Relaxed surfaces of Cu2P (Fm-3m)

Miller indices refer to the conventional cell with roughly a = 5.5 Å. A slab's termination, or an adsorbate's site, needn't be the most stable one. Unless it was free, the lattice is the bulk crystal's, which may come from another functional.

A (111) slab (10 Cu and 5 P atoms), relaxed in r2SCAN:
15
Lattice="3.8509 0 0 -1.9254 3.335 0 0 0 28.2891" pbc="T T F"
Cu 1.925 1.112 7.441
P 0 0 7.731
Cu 0 2.223 8.655
Cu 0 0 10.11
P 0 2.223 11.022
Cu 1.925 1.112 11.762
Cu 0 2.223 13.351
P 1.925 1.112 14.145
Cu 0 0 14.938
Cu 1.925 1.112 16.527
P 0 0 17.268
Cu 0 2.223 18.179
Cu 0 0 19.634
P 0 2.223 20.558
Cu 1.925 1.112 20.848

A (331) slab (20 Cu and 10 P atoms), relaxed in r2SCAN:
30
Lattice="3.8509 0 0 1.9254 8.3928 0 0 0 26.0092" pbc="T T F"
Cu 1.927 1.18 7.31
P 1.927 8.341 7.338
Cu 3.852 7.208 7.87
P 1.927 3.131 8.478
Cu 3.852 4.269 8.728
Cu 3.852 1.735 8.86
Cu 1.926 7.548 9.554
P 3.852 6.198 9.9
Cu 1.926 4.901 10.246
Cu 1.925 2.28 10.685
P 3.852 0.918 11.132
Cu 3.852 7.999 11.451
Cu 3.851 5.294 12.102
P 1.926 3.942 12.391
Cu 3.851 2.632 12.712
Cu 3.851 0.018 13.297
P 3.85 7.101 13.618
Cu 1.925 5.749 13.907
Cu 1.924 3.044 14.559
P 3.85 1.732 14.877
Cu 1.926 0.371 15.324
Cu 3.85 6.142 15.763
P 1.925 4.845 16.109
Cu 3.85 3.495 16.455
Cu 3.85 0.915 17.149
Cu 1.925 6.774 17.281
P 3.85 7.912 17.531
Cu 1.924 3.835 18.139
Cu 1.924 1.47 18.699
P 3.849 2.702 18.672

A (110) slab (32 Cu and 16 P atoms), relaxed in r2SCAN:
48
Lattice="3.8509 0 0 0 10.8919 0 0 0 29.5435" pbc="T T F"
P 0 5.446 6.983
Cu 1.925 4.235 7.255
Cu 1.925 6.657 7.255
P 1.925 2.669 8.9
Cu 0 4.105 8.91
Cu 0 6.787 8.91
P 1.925 8.223 8.9
Cu 0 1.618 9.366
Cu 0 9.274 9.366
Cu 1.925 4.045 10.834
Cu 1.925 6.847 10.834
P 0 0 10.943
P 0 5.446 10.904
Cu 1.925 1.353 10.973
Cu 1.925 9.539 10.973
P 1.925 2.759 12.846
Cu 0 4.109 12.818
Cu 0 6.783 12.818
P 1.925 8.133 12.846
Cu 0 1.383 12.88
Cu 0 9.509 12.88
P 0 0 14.793
Cu 1.925 1.366 14.752
Cu 1.925 4.08 14.792
P 0 5.446 14.75
Cu 1.925 6.812 14.792
Cu 1.925 9.526 14.752
Cu 0 1.337 16.726
P 1.925 2.687 16.697
Cu 0 4.063 16.664
Cu 0 6.829 16.664
P 1.925 8.205 16.697
Cu 0 9.555 16.726
P 0 0 18.64
Cu 1.925 4.093 18.57
P 0 5.446 18.601
Cu 1.925 6.799 18.57
Cu 1.925 1.401 18.709
Cu 1.925 9.491 18.709
Cu 0 3.828 20.177
Cu 0 7.064 20.177
Cu 0 1.341 20.634
P 1.925 2.777 20.644
P 1.925 8.115 20.644
Cu 0 9.551 20.634
Cu 1.925 1.211 22.288
Cu 1.925 9.681 22.288
P 0 0 22.561
